Relaxed point defects in Sr2ZrTiN4 (P4/nmm)

Each is one defect in a periodic cell, named by the atoms that it adds and removes. Nearby atoms may have rearranged, and its site needn't be the most stable one. Unless it was free, the lattice is the bulk crystal's, which may come from another functional.

Zr in place of one Sr atom (N64Sr31Ti16Zr17, charge +2), loosely relaxed in r2SCAN:
128
Lattice="7.9133 7.9133 0 -7.9133 7.9133 0 0 0 16.0807" pbc="T T T"
Ti -1.013 2.975 0.603
Ti 2.952 2.969 0.606
Ti -4.961 6.92 0.606
Ti -1.005 6.925 0.633
Ti 2.953 6.922 0.632
Ti 6.9 6.915 0.604
Ti -1.005 10.878 0.633
Ti 2.953 10.882 0.631
N -1.006 2.972 2.423
N 2.946 2.964 2.426
N -4.965 6.924 2.426
N 6.907 6.918 2.424
Sr 0.976 0.988 2.54
N -1.011 6.916 2.455
N 2.965 6.917 2.454
N -1.01 10.887 2.455
N 2.965 10.888 2.454
Sr -2.98 4.948 2.583
Sr 4.933 4.942 2.583
Sr 0.979 4.958 2.578
Sr -2.969 8.902 2.577
Sr 0.978 8.902 2.577
Sr 4.926 8.902 2.577
Sr 0.978 12.846 2.579
Sr -1.003 2.973 4.982
Sr 2.966 2.976 4.987
Sr -4.949 6.918 4.987
Sr -0.989 6.936 4.991
Sr 2.953 6.932 4.994
Sr 6.914 6.922 4.982
Sr -0.992 10.872 4.992
Sr 2.956 10.875 4.994
N 0.984 0.992 5.068
N 0.978 4.984 5.2
N -2.941 8.901 5.195
N 0.988 8.905 5.205
N 4.909 8.904 5.202
N 0.98 12.822 5.201
N -2.966 4.945 5.271
N 4.949 4.954 5.267
Zr 0.985 0.991 7.072
Zr 0.983 4.973 7.223
Zr -2.947 8.903 7.22
Zr 0.986 8.903 7.234
Zr 4.922 8.904 7.228
Zr 0.984 12.834 7.225
Zr -2.967 4.944 7.298
Zr 4.949 4.953 7.293
N -0.975 0.991 7.906
N 0.976 2.956 7.9
N -6.936 6.939 7.9
N -4.964 8.903 7.887
N 2.954 4.929 8.128
N -4.961 4.967 8.138
N 0.987 6.931 8.092
N -0.987 8.903 8.068
N 2.962 8.903 8.074
N -2.991 10.873 8.139
N 0.987 10.875 8.091
N -2.938 2.951 8.163
N -0.976 4.919 8.161
N -2.993 6.936 8.151
N 4.977 6.944 8.163
N -0.974 12.889 8.16
Zr 2.894 2.897 8.844
Zr -5.025 7.002 8.847
Zr -0.906 2.887 8.862
Zr -0.991 6.928 8.915
Zr 2.966 6.928 8.91
Zr 7.006 7.006 8.86
Zr -0.992 10.878 8.912
Zr 2.966 10.878 8.911
N -0.564 2.574 10.906
N -1.029 6.889 10.935
N 3.01 6.891 10.933
N -5.185 7.183 10.895
N -5.159 10.655 10.891
N -1.019 10.915 10.932
N 3.004 10.915 10.934
N -0.576 15.224 10.91
Sr 4.819 4.82 11.037
Sr -3.091 5.059 11.035
Sr 0.98 4.924 11.077
Sr -3.027 8.912 11.081
Sr 0.965 8.896 11.097
Sr 4.938 8.906 11.075
Sr 0.975 12.882 11.077
Zr 0.88 0.974 11.316
N 0.943 0.983 13.397
Sr -1.026 2.994 13.501
Sr 2.946 2.961 13.519
Sr -4.968 6.928 13.522
Sr -0.999 6.931 13.507
Sr 2.949 6.927 13.507
Sr 6.882 6.891 13.507
Sr -1.003 10.874 13.507
Sr 2.953 10.879 13.507
N 0.971 4.95 13.588
N 4.922 4.934 13.561
N -2.988 4.958 13.559
N -2.981 8.901 13.595
N 0.975 8.904 13.604
N 4.932 8.902 13.582
N 0.97 12.853 13.587
Ti 0.955 0.987 15.363
Ti 0.97 4.949 15.41
Ti 4.925 4.939 15.401
Ti -2.987 4.952 15.399
Ti -2.983 8.902 15.414
Ti 0.975 8.903 15.427
Ti 4.926 8.902 15.406
Ti 0.97 12.855 15.41
N -0.985 0.988 15.991
N 0.964 2.942 15.973
N -1.01 4.947 16.041
N 2.948 4.939 16.046
N 4.933 6.919 16.037
N -5.002 8.901 15.968
N 4.933 10.885 16.037
N -1.01 12.857 16.041
N 2.949 12.864 16.045
N 0.964 14.861 15.975
N -2.993 6.925 16.06
N 0.974 6.923 16.077
N -1.009 8.902 16.066
N 2.959 8.902 16.067
N -2.994 10.878 16.06
N 0.974 10.882 16.077

Ti in place of one N atom (N63Sr32Ti17Zr16, charge +1), loosely relaxed in r2SCAN:
128
Lattice="7.9133 7.9133 0 -7.9133 7.9133 0 0 0 16.0807" pbc="T T T"
N 0.979 6.944 0.032
N 2.971 8.904 0.019
N 6.912 8.903 0.017
N -3.093 10.805 0.014
N 0.971 10.858 0.024
N 2.923 12.805 0.009
N 2.931 4.984 0.078
N -3.108 7.004 0.069
Ti 2.879 3.138 0.524
Ti -5.065 6.717 0.51
Ti -1.022 3.003 0.581
Ti -0.992 6.922 0.632
Ti 6.885 6.892 0.575
Ti 2.961 6.953 0.639
Ti -0.991 10.888 0.618
Ti 2.96 10.853 0.628
Ti -4.536 8.848 1.653
N -1.03 3.027 2.422
N -5.017 7.122 2.421
N -4.969 10.589 2.418
N -1.028 14.777 2.418
N -0.908 6.824 2.475
N 2.988 6.943 2.478
N 2.991 10.877 2.468
N -0.916 10.995 2.461
Sr 0.623 0.995 2.636
Sr -2.944 4.958 2.569
Sr 0.957 4.98 2.569
Sr 1.162 8.91 2.567
Sr 4.913 8.906 2.556
Sr 0.961 12.83 2.574
Sr -2.936 12.869 2.568
Sr -2.129 8.919 3.014
Sr -1.016 2.99 5.015
Sr 2.999 6.897 5.011
Sr 6.891 6.915 5.017
Sr -4.933 7.014 4.963
Sr -4.935 10.784 4.959
Sr 2.989 10.915 5.006
Sr -0.884 6.787 5.111
N 0.927 8.906 5.143
Sr -0.872 11.025 5.107
N 0.938 0.987 5.212
N 1.008 4.913 5.162
N -2.977 4.974 5.168
N 4.955 8.911 5.158
N -2.973 12.827 5.163
N 0.999 12.898 5.169
N -3.016 8.899 5.274
Zr 0.976 0.991 7.234
Zr 1.018 4.905 7.195
Zr -2.982 4.968 7.202
Zr 0.989 8.905 7.178
Zr 4.94 8.906 7.187
Zr -2.981 12.839 7.199
Zr 1.014 12.901 7.202
Zr -2.953 8.901 7.272
N -0.982 4.943 7.949
N 1.002 6.906 7.949
N -2.98 2.981 7.991
N 2.972 4.928 8.049
N -4.944 4.965 8.049
N 4.932 6.915 7.983
N -4.945 8.902 8.042
N 2.962 8.905 8.004
N 6.902 8.905 8.046
N 0.998 10.901 7.961
N -0.986 12.863 7.958
N 0.984 2.957 8.084
N -6.933 6.938 8.085
N -2.951 6.923 8.105
N -0.955 8.902 8.076
N -2.952 10.881 8.092
Zr 2.964 6.924 8.834
Zr 2.963 10.884 8.838
Zr -1.008 2.979 8.851
Zr -4.947 6.933 8.887
Zr -0.957 6.907 8.853
Zr 6.901 6.918 8.85
Zr -4.944 10.872 8.885
Zr -0.963 10.895 8.854
N -1.009 2.985 10.872
N 2.959 2.96 10.901
N -4.946 6.93 10.902
N -0.958 6.901 10.869
N 2.969 6.93 10.857
N 6.888 6.91 10.87
N -0.958 10.896 10.871
N 2.96 10.876 10.86
Sr -2.96 8.904 11.043
Sr 0.968 0.981 11.06
Sr -2.974 4.941 11.066
Sr 4.935 4.936 11.066
Sr 0.991 4.952 11.064
Sr 1 8.895 11.066
Sr 4.936 8.911 11.061
Sr 0.983 12.863 11.055
Sr 2.944 2.956 13.445
Sr -4.977 6.928 13.442
Sr -0.982 6.927 13.447
Sr -0.999 10.874 13.445
Sr -0.995 2.975 13.471
Sr 2.963 6.938 13.471
Sr 2.967 10.875 13.473
Sr -0.993 14.829 13.469
N 0.966 0.993 13.603
N 4.893 4.935 13.601
N -3 4.968 13.603
N 0.98 4.999 13.587
N -2.957 8.889 13.576
N 0.984 8.902 13.605
N 4.94 8.903 13.596
N 0.96 12.79 13.568
Ti 0.911 0.983 15.443
Ti -2.983 4.945 15.423
Ti 4.922 4.946 15.422
Ti 0.934 4.995 15.409
Ti -2.907 8.899 15.406
Ti 0.971 8.9 15.435
Ti 4.94 8.905 15.423
Ti 0.919 12.801 15.39
N 0.983 2.987 15.948
N 0.964 14.801 15.922
N -2.978 2.986 16.032
N -1.025 4.993 16.016
N 4.931 6.909 16.032
N -1.035 12.811 16.006
N -1.002 8.899 16.053

Ti in place of one N atom (N63Sr32Ti17Zr16, charge +3, atomic moments summing to 1.7 μB), loosely relaxed in r2SCAN:
128
Lattice="7.9133 7.9133 0 -7.9133 7.9133 0 0 0 16.0807" pbc="T T T"
N -1.007 4.971 0.042
N 0.973 6.942 0.035
N 4.96 6.943 0.035
N -0.974 12.886 0.043
N 1.037 2.933 0.077
N 2.967 4.98 0.056
N -3.015 10.85 0.078
Ti -0.993 6.942 0.65
Ti 2.967 10.89 0.631
Ti -1.004 3.006 0.658
Ti 2.967 3.107 0.704
Ti -4.946 6.802 0.653
Ti 6.925 6.943 0.652
Ti 2.967 6.971 0.667
Ti -0.975 10.921 0.66
N 2.968 10.901 2.448
N -1.014 2.968 2.468
N 2.968 3.029 2.514
N -4.945 6.878 2.472
N -1.002 6.974 2.46
N 2.966 6.987 2.483
N 6.936 6.976 2.462
N -0.965 10.883 2.47
Sr -2.947 4.944 2.643
Sr 0.992 4.994 2.642
Sr 4.942 4.997 2.643
Sr 1.002 8.939 2.638
Sr 4.931 8.937 2.638
Sr 0.968 12.856 2.642
Sr 0.993 1 2.654
Sr -2.971 8.912 2.655
Sr -0.959 2.98 5.024
Sr -4.944 6.891 5.023
Sr -0.971 6.96 5.032
Sr 2.969 6.991 5.042
Sr 6.9 6.961 5.033
Sr -1.017 10.894 5.025
Sr 2.964 10.925 5.008
Sr 2.965 2.993 5.051
N -2.898 4.924 5.227
N 0.993 5.009 5.206
N 4.941 5.006 5.206
N -6.909 8.871 5.169
N -2.982 8.875 5.169
N 1.022 8.988 5.234
N 4.911 8.992 5.234
N 0.92 12.842 5.225
Zr -2.918 4.936 7.247
Zr 1.014 4.99 7.224
Zr 4.921 4.991 7.225
Zr -6.905 8.876 7.183
Zr -2.987 8.876 7.183
Zr 0.939 12.85 7.245
Zr 1.01 8.99 7.258
Zr 4.924 8.989 7.257
N 1.035 2.966 7.92
N -3.014 10.88 7.919
N 2.967 12.848 7.91
N -0.977 1.012 7.971
N 1.013 6.994 8.016
N 4.922 6.995 8.019
N -4.946 8.865 8.03
N -1.002 8.925 7.971
N 2.967 4.985 8.12
N -2.944 6.903 8.069
N 0.966 14.817 8.069
N -0.931 4.96 8.152
N 2.967 9.006 8.152
N -1.048 12.875 8.151
N -2.925 3.019 8.258
N 0.946 10.933 8.258
Zr -4.946 6.906 8.842
Zr -4.946 10.875 8.834
Zr -0.886 2.94 8.867
Zr -0.957 6.975 8.855
Zr 2.966 6.991 8.887
Zr 6.893 6.976 8.856
Zr -1.093 10.854 8.865
Zr 2.967 10.987 8.968
N -4.943 7.092 10.845
N -0.861 2.955 10.906
N 2.964 3.015 10.867
Sr -2.585 4.847 10.863
N -0.937 6.958 10.892
N 2.971 6.978 10.919
N 6.865 6.96 10.894
N -1.112 10.867 10.904
Sr 0.601 12.767 10.864
Sr 4.865 4.963 11.05
Sr 0.936 8.891 11.043
Sr 4.999 8.902 11.044
N 2.963 11.191 11.017
Sr 1.069 4.971 11.051
Sr -6.832 8.867 11.107
Sr -3.058 8.874 11.104
Sr -4.948 5.451 12.579
Sr -0.986 2.982 13.493
Sr 2.968 3.202 13.493
Sr -0.967 6.887 13.479
Sr 2.964 6.93 13.506
Sr 2.968 10.563 13.547
Sr -0.999 10.896 13.492
Sr -1.012 14.798 13.48
N -2.777 4.874 13.59
N 0.99 8.878 13.595
N 4.942 8.875 13.595
N 0.797 12.786 13.593
N 0.973 4.976 13.661
N 4.96 4.979 13.661
N -6.591 8.899 13.657
N -3.286 8.904 13.655
Ti -4.937 7.996 14.084
Ti -2.947 4.927 15.411
Ti 0.987 8.9 15.427
Ti 4.947 8.9 15.426
Ti 0.967 12.84 15.414
Ti 0.873 1.042 15.522
Ti 0.974 4.992 15.489
Ti 4.96 4.993 15.488
Ti -2.849 8.96 15.524
N -0.988 1.012 15.966
N -3.056 7.034 16.043
N -0.99 8.927 15.973
N 2.966 8.914 16.015
N 2.967 12.847 16.022
N -2.963 2.975 16.055
N -6.839 7.033 16.054
N 0.984 10.889 16.056

Ti in place of one N atom (N63Sr32Ti17Zr16, charge +5), loosely relaxed in r2SCAN:
128
Lattice="7.9133 7.9133 0 -7.9133 7.9133 0 0 0 16.0807" pbc="T T T"
N -0.932 1.005 0.145
N 0.991 3.033 0.068
N 0.99 6.936 0.099
N -5 8.917 0.146
N 0.99 10.836 0.075
N -3.084 6.936 0.169
N 5.063 6.937 0.168
N -0.932 12.868 0.157
N 2.912 12.868 0.158
Ti -1.024 3.049 0.629
Ti 3.004 3.048 0.63
Ti -1.026 10.82 0.636
Ti 3.005 10.819 0.635
Ti -5.065 6.937 0.712
Ti -1.024 6.935 0.675
Ti 3.003 6.934 0.675
Ti -0.869 14.851 0.707
Sr 0.991 1.482 2.346
Sr 0.989 12.342 2.381
N -1.031 3.082 2.465
N 3.013 3.08 2.466
N -1.013 6.93 2.503
N 2.993 6.933 2.502
N -1.045 10.787 2.474
N 3.023 10.787 2.473
Sr -2.953 4.935 2.555
Sr 4.935 4.939 2.558
Sr 0.992 5.043 2.557
Sr 0.989 8.815 2.551
Sr -2.963 8.927 2.575
Sr 4.946 8.929 2.578
N -5.325 6.957 2.676
N -0.609 14.871 2.671
Ti 0.987 14.808 3.743
Sr -1.078 3.072 4.99
Sr 3.054 3.075 4.993
Sr -0.879 6.942 5.041
Sr 2.853 6.943 5.038
Sr -1.044 10.824 5.01
Sr 3.027 10.814 5.011
N 0.993 13.387 5.002
N -2.851 4.918 5.214
N 0.987 4.873 5.192
N 4.827 4.92 5.216
N 4.848 8.95 5.221
N -2.865 8.957 5.217
N 0.987 8.981 5.165
Sr -4.433 6.885 5.259
Sr 6.421 6.881 5.254
Zr 0.989 12.998 7.123
Zr 0.99 4.899 7.223
Zr -6.923 8.829 7.203
Zr 0.989 8.97 7.197
Zr -2.886 4.921 7.259
Zr 4.863 4.918 7.262
Zr -2.894 8.952 7.253
Zr 4.872 8.957 7.257
N -4.934 5.022 7.854
N 0.989 6.935 7.89
N -4.942 8.866 7.896
N 6.921 8.866 7.895
N 0.989 11.021 7.876
N -1.001 12.936 7.854
N 0.989 2.851 7.967
N -2.9 6.938 7.973
N 4.88 6.939 7.97
N -2.97 2.985 8.14
N -0.938 4.908 8.142
N 2.917 4.908 8.143
N -0.94 8.969 8.117
N 2.917 8.969 8.117
N -2.964 10.894 8.138
N -6.924 6.956 8.16
Zr -0.968 2.917 8.889
Zr -4.888 6.934 8.853
Zr -0.939 6.941 8.869
Zr 2.918 6.941 8.868
Zr 6.867 6.934 8.855
Zr -4.966 10.831 8.888
Zr -0.948 10.968 8.854
Zr 2.927 10.968 8.854
N -0.966 2.918 10.897
N -4.879 6.932 10.858
N -0.958 6.944 10.882
N 2.938 6.942 10.881
N 6.857 6.931 10.859
N -4.969 10.831 10.896
N -0.939 10.963 10.866
N 2.919 10.965 10.867
Sr 0.989 4.95 11.086
Sr -2.942 4.958 11.102
Sr 4.923 4.955 11.099
Sr -6.924 8.894 11.108
Sr -2.93 8.919 11.096
Sr 0.992 8.93 11.088
Sr 4.908 8.92 11.094
Sr 0.99 12.899 11.108
Sr -0.998 3.004 13.483
Sr 2.978 3.004 13.482
Sr -4.947 6.937 13.47
Sr -0.988 6.938 13.491
Sr 2.966 6.938 13.49
Sr 6.928 6.938 13.471
Sr -0.992 10.87 13.475
Sr 2.97 10.87 13.475
N 0.991 1.051 13.628
N 0.99 4.979 13.631
N 0.989 8.9 13.634
N 0.989 12.816 13.638
N -3.03 4.998 13.658
N -3.021 8.873 13.656
N 5 8.873 13.655
N -2.903 12.913 13.657
Ti 0.99 1.037 15.43
Ti 0.99 4.991 15.442
Ti 0.99 8.884 15.446
Ti 0.99 12.835 15.441
Ti -3.013 4.982 15.468
Ti -3.01 8.889 15.467
Ti 4.99 8.89 15.465
Ti -2.921 12.895 15.467
N -6.922 6.939 15.96
N -2.967 2.979 16.064
N -1.031 4.996 16.051
N 3.012 4.996 16.051
N -1.031 8.874 16.055
N 3.011 8.874 16.053
N -2.966 10.893 16.064

Ti in place of one N atom (N63Sr32Ti17Zr16, charge +7), relaxed in r2SCAN:
128
Lattice="7.9133 7.9133 0 -7.9133 7.9133 0 0 0 16.0807" pbc="T T T"
N 1.046 6.937 0.016
N -2.933 10.879 0.002
N 1.048 10.868 0
Ti -0.939 2.965 0.573
Ti -4.916 6.927 0.599
Ti -0.947 6.923 0.639
Ti 3.035 6.944 0.607
Ti -4.915 10.882 0.611
Ti -0.941 10.882 0.638
Ti 3.034 10.86 0.6
Ti -0.932 14.845 0.573
N -0.955 2.948 2.379
N 2.97 2.973 2.416
N -4.945 6.92 2.406
N 3.044 6.936 2.418
N 3.044 10.87 2.411
N -0.94 14.863 2.379
Sr -2.959 4.953 2.545
Sr 1.025 4.96 2.544
N -0.956 6.891 2.451
Sr -6.899 8.906 2.514
Sr -2.926 8.903 2.527
Sr 1.021 8.901 2.527
Sr 4.957 8.901 2.523
N -0.944 10.913 2.45
Sr 1.032 12.845 2.542
Sr -2.949 12.856 2.55
Sr -1.034 2.975 4.892
Sr 2.969 2.993 4.9
Sr -4.937 6.9 4.898
Sr -0.935 6.906 4.94
Sr 2.98 6.949 4.911
Sr 6.882 6.922 4.894
Sr -0.92 10.902 4.936
Sr 2.973 10.859 4.905
N 0.956 0.991 5.071
N -2.95 8.905 5.094
N 1.024 8.899 5.136
N 1.014 4.935 5.201
N 4.905 4.972 5.238
N 4.907 8.91 5.178
N 1.029 12.873 5.208
N -3.024 4.911 5.26
Zr 0.84 0.99 7.042
Zr -2.846 8.902 7.065
Zr 1.018 8.899 7.131
Zr -3.013 4.928 7.244
Zr 0.994 4.919 7.184
Zr 4.914 4.959 7.221
Zr 4.883 8.903 7.177
Zr 1.008 12.882 7.193
N -0.987 8.9 7.9
N 6.897 8.9 7.895
N 1.151 2.827 7.987
N -1.002 4.912 8.005
N 0.963 6.897 7.961
N -6.759 7.06 7.967
N -3.153 7.053 8.015
N -3.14 10.752 8.02
N 0.969 10.899 7.961
N -0.991 12.884 7.992
N 4.925 6.921 8.089
N 2.938 8.895 8.101
N 4.923 10.877 8.12
N 2.945 4.914 8.26
N -4.971 4.977 8.336
Zr -0.986 2.929 8.845
Zr -0.995 6.919 8.803
Zr 6.917 6.949 8.839
Zr -0.987 10.88 8.802
Zr 2.901 6.925 8.892
Zr 2.9 10.862 8.91
Zr 2.947 3.053 8.961
Zr -4.977 6.863 8.972
N -1.001 6.908 10.802
N -0.988 10.886 10.802
N -1.051 14.737 10.848
N -1.002 3.033 10.862
N 2.863 6.913 10.901
Sr 4.432 8.877 10.946
N 2.868 10.854 10.917
N -5.044 7.419 11.003
N -5.012 10.531 11.025
Sr -2.886 4.83 11.076
Sr 0.935 5.024 11.12
Sr 5.002 5.024 11.091
Sr -2.738 8.905 11.125
Sr 0.915 8.894 11.117
Sr 0.917 12.757 11.106
Ti -5.991 8.98 11.433
Sr -0.868 0.965 12.102
N -6.569 8.943 13.266
Sr 2.975 6.93 13.541
N 4.984 8.892 13.455
Sr 2.976 10.87 13.534
N -2.92 5 13.585
N 1.028 5.034 13.602
Sr -4.835 6.847 13.587
Sr -0.959 6.988 13.557
N -2.871 8.908 13.612
N 1.003 8.894 13.603
Sr -0.943 10.804 13.564
Sr -4.822 10.988 13.631
N -2.915 12.801 13.603
N 1.03 12.778 13.591
Sr -0.958 3.383 13.686
Sr -0.976 14.401 13.69
Ti -6.829 8.912 15.294
Ti 5.032 8.901 15.312
Ti -2.942 4.97 15.432
Ti 1.057 4.998 15.433
Ti -2.912 8.903 15.433
Ti 1.041 8.9 15.428
Ti -2.936 12.836 15.448
Ti 1.064 12.813 15.423
N -0.883 0.993 15.835
N 1.044 2.95 15.92
N -6.867 6.949 15.902
N -2.891 2.959 15.973
N -4.893 4.943 16.046
N -0.937 4.949 16.013
N 5.027 6.933 15.986
N -4.937 8.908 15.983
N 3.053 8.9 15.986
N -0.929 12.86 16.017
N 3.02 4.951 16.05
N -2.935 6.929 16.07
N -0.946 8.903 16.073

Ti in place of one N atom (N63Sr32Ti17Zr16, charge +2, atomic moments summing to 0.8 μB), loosely relaxed in r2SCAN:
128
Lattice="7.9133 7.9133 0 -7.9133 7.9133 0 0 0 16.0807" pbc="T T T"
N 0.992 6.931 0.012
N -0.964 8.915 0.034
N 2.959 8.918 0.028
N 0.972 10.891 0.001
N 2.959 4.959 0.145
N -3.089 7.039 0.15
Ti -5.063 6.738 0.542
Ti -1.016 2.991 0.591
Ti 2.957 3.08 0.571
Ti 2.97 6.944 0.648
Ti 6.875 6.921 0.577
Ti -0.975 10.92 0.628
Ti 2.967 10.881 0.624
Ti -0.984 6.918 0.676
Ti -4.177 8.67 1.879
N -1.013 2.985 2.42
N 6.882 6.917 2.409
N -4.901 10.483 2.39
N -0.883 6.761 2.501
N -5.059 7.015 2.457
N 2.995 6.953 2.482
Sr 1.269 8.913 2.527
N 2.991 10.892 2.46
N -0.924 11.08 2.455
Sr 0.728 0.987 2.595
Sr -2.951 4.947 2.589
Sr 0.976 4.953 2.566
Sr 4.932 8.916 2.558
Sr -2.923 12.895 2.574
Sr 0.974 12.874 2.584
Sr -1.671 8.94 3.343
Sr -4.907 10.765 4.926
Sr -1.004 2.916 5.012
Sr 2.976 6.882 5.016
Sr -4.933 6.978 4.98
Sr 6.896 6.988 5.012
Sr 2.975 10.932 5.009
N 0.693 8.927 5.059
N 4.907 8.914 5.148
N 0.94 0.984 5.205
N 1.014 4.841 5.159
N -2.992 4.907 5.184
N 4.914 4.969 5.171
Sr -0.885 6.604 5.172
N -3.113 8.867 5.246
Sr -0.882 11.224 5.172
N 0.988 12.954 5.186
Zr 0.891 8.909 7.105
Zr 0.988 0.988 7.234
Zr -3.005 4.918 7.217
Zr 1.02 4.856 7.193
Zr 4.898 4.967 7.207
Zr -2.953 8.888 7.242
Zr 4.891 8.912 7.175
Zr 0.998 12.941 7.215
N 0.95 6.891 7.83
N -0.993 4.894 7.914
N 2.876 8.91 7.903
N 0.937 10.914 7.872
N -1.014 12.906 7.937
N 4.883 6.949 8.034
N -4.917 8.894 8.048
N 6.888 8.906 7.96
N -2.957 10.894 8.016
N 0.993 2.928 8.137
N 2.95 4.935 8.089
N -2.951 6.895 8.053
N -6.931 6.961 8.145
N 4.889 10.864 8.07
N 2.946 12.869 8.071
N -0.978 8.897 8.152
Zr -0.97 6.875 8.831
Zr 2.894 6.948 8.805
Zr 6.879 6.948 8.847
Zr -0.991 10.919 8.837
Zr 2.894 10.866 8.817
Zr -1.02 2.952 8.85
Zr -4.933 6.932 8.895
Zr -4.926 10.861 8.89
N 2.892 6.964 10.828
N 2.896 10.855 10.84
N -1.031 2.971 10.871
N -4.932 6.927 10.909
N -0.958 6.856 10.851
N 6.866 6.938 10.865
N -4.921 10.866 10.906
N -0.99 10.933 10.856
Sr 0.969 0.993 11.025
Sr -2.99 4.929 11.048
Sr 4.909 4.977 11.035
Sr -2.94 8.888 11.041
Sr 4.895 8.914 11.041
Sr 0.966 12.876 11.039
Sr 0.99 4.925 11.06
Sr 0.95 8.909 11.065
Sr -1.025 2.976 13.445
Sr 2.964 2.964 13.44
Sr -4.953 6.926 13.431
Sr -0.967 6.903 13.44
Sr 6.876 6.931 13.436
Sr 2.939 6.955 13.44
Sr -1.002 10.905 13.437
Sr 2.935 10.882 13.448
N 0.949 0.997 13.566
N -2.991 4.979 13.615
N 1.005 4.967 13.611
N 4.875 4.966 13.584
N -2.927 8.859 13.596
N 0.966 8.905 13.61
N 4.901 8.922 13.584
N 0.965 12.834 13.565
Ti 0.867 0.992 15.381
Ti -2.977 4.953 15.432
Ti 0.968 4.973 15.427
Ti 4.923 4.964 15.402
Ti -2.84 8.914 15.424
Ti 0.981 8.906 15.431
Ti 4.913 8.919 15.404
Ti 0.93 12.83 15.379
N 1.052 2.924 16.01
N -2.973 2.992 16.043
N -0.999 4.975 16.029
N 4.925 6.93 16.035
N -6.927 6.95 15.976
N 6.896 8.914 16.021
N -3.046 10.841 15.989
N -1.026 12.855 15.988
N 2.939 12.822 16.065

Ti in place of one N atom (N63Sr32Ti17Zr16, charge +4, atomic moments summing to 0.8 μB), loosely relaxed in r2SCAN:
128
Lattice="7.9133 7.9133 0 -7.9133 7.9133 0 0 0 16.0807" pbc="T T T"
N 0.979 6.938 0.033
N 4.955 6.939 0.033
N 1.041 2.913 0.058
N -0.995 4.965 0.051
N 2.967 4.973 0.057
N -3.02 10.827 0.059
N -0.985 12.878 0.051
Ti -4.946 6.81 0.635
Ti 2.967 10.895 0.645
Ti -1.005 2.998 0.669
Ti 2.967 3.088 0.707
Ti -0.977 6.93 0.663
Ti 6.912 6.93 0.664
Ti 2.967 6.962 0.686
Ti -0.974 10.912 0.67
N -1.008 2.963 2.47
N 2.967 2.996 2.508
N -4.945 6.886 2.45
N -0.988 6.966 2.465
N 2.967 6.978 2.491
N 6.922 6.966 2.465
N -0.97 10.877 2.471
N 2.967 10.92 2.451
Sr 0.989 0.989 2.665
Sr -2.938 4.948 2.658
Sr 0.995 4.985 2.661
Sr 4.939 4.984 2.661
Sr -2.967 8.904 2.665
Sr 1.003 8.941 2.655
Sr 4.931 8.941 2.656
Sr 0.959 12.863 2.658
Sr -0.96 2.98 5.047
Sr -4.947 6.895 5.036
Sr -1.022 10.894 5.047
Sr 2.968 10.94 5.034
Sr 2.969 2.984 5.071
Sr -0.957 6.964 5.054
Sr 2.966 6.988 5.067
Sr 6.894 6.964 5.054
N -2.904 4.947 5.232
N 1 4.999 5.205
N 4.934 5.002 5.205
N -6.901 8.866 5.18
N -2.99 8.864 5.179
N 1.028 9.002 5.227
N 4.906 8.999 5.227
N 0.925 12.858 5.233
Zr 1.019 4.99 7.225
Zr 4.915 4.99 7.225
Zr -6.902 8.872 7.197
Zr -2.99 8.873 7.197
Zr -2.923 4.952 7.256
Zr 1.014 8.999 7.251
Zr 4.92 8.999 7.252
Zr 0.944 12.865 7.256
N 1.039 2.965 7.923
N -4.946 4.956 7.937
N -3.017 10.878 7.922
N -0.981 1.018 7.964
N 1.021 7.002 7.995
N 4.914 7.002 7.997
N -0.998 8.931 7.964
N -0.927 4.969 8.145
N 2.967 4.986 8.135
N -2.945 6.909 8.117
N -4.946 8.861 8.06
N -1.052 12.883 8.144
N 0.967 14.822 8.117
N 2.967 9.019 8.157
N -2.929 3.031 8.253
N 0.95 10.944 8.254
Zr -4.946 10.878 8.845
Zr -0.89 2.949 8.858
Zr -4.946 6.916 8.89
Zr -0.943 6.983 8.854
Zr 2.967 6.999 8.881
Zr 6.878 6.984 8.854
Zr -1.09 10.863 8.858
Zr 2.967 10.996 8.972
Sr -2.571 4.862 10.845
Sr 0.59 12.783 10.845
N -0.859 2.961 10.898
N 2.963 3.02 10.879
N -0.928 6.96 10.89
N 2.973 6.99 10.915
N 6.854 6.962 10.891
N -4.942 7.099 10.915
N -1.111 10.873 10.898
Sr 1.071 4.985 11.03
Sr 4.865 4.974 11.029
Sr 0.942 8.904 11.029
Sr 4.993 8.916 11.029
N 2.963 11.164 11.029
Sr -6.856 8.878 11.064
Sr -3.036 8.888 11.062
Sr -4.947 5.391 12.576
Sr -0.98 2.983 13.466
Sr 2.969 3.208 13.474
Sr -0.959 6.888 13.454
Sr 2.964 6.928 13.482
Sr -1.003 10.898 13.465
Sr -1.017 14.801 13.454
N -2.77 4.875 13.593
N -6.641 8.888 13.633
N -3.247 8.889 13.632
N 0.99 8.876 13.602
N 4.943 8.873 13.601
Sr 2.968 10.541 13.552
N 0.79 12.787 13.593
N 0.983 4.973 13.661
N 4.95 4.976 13.66
Ti -4.944 8.008 13.95
Ti -2.941 4.926 15.402
Ti 0.992 8.896 15.422
Ti 4.942 8.896 15.422
Ti 0.962 12.84 15.402
Ti 0.859 1.021 15.496
Ti 0.981 4.978 15.476
Ti 4.953 4.979 15.476
Ti -2.838 8.936 15.496
N -0.99 1.008 15.97
N -0.989 8.921 15.972
N 2.967 8.918 16.031
N 2.967 12.848 15.976
N -2.959 2.978 16.063
N -6.86 7.027 16.068
N -3.033 7.028 16.064
N 0.98 10.892 16.063
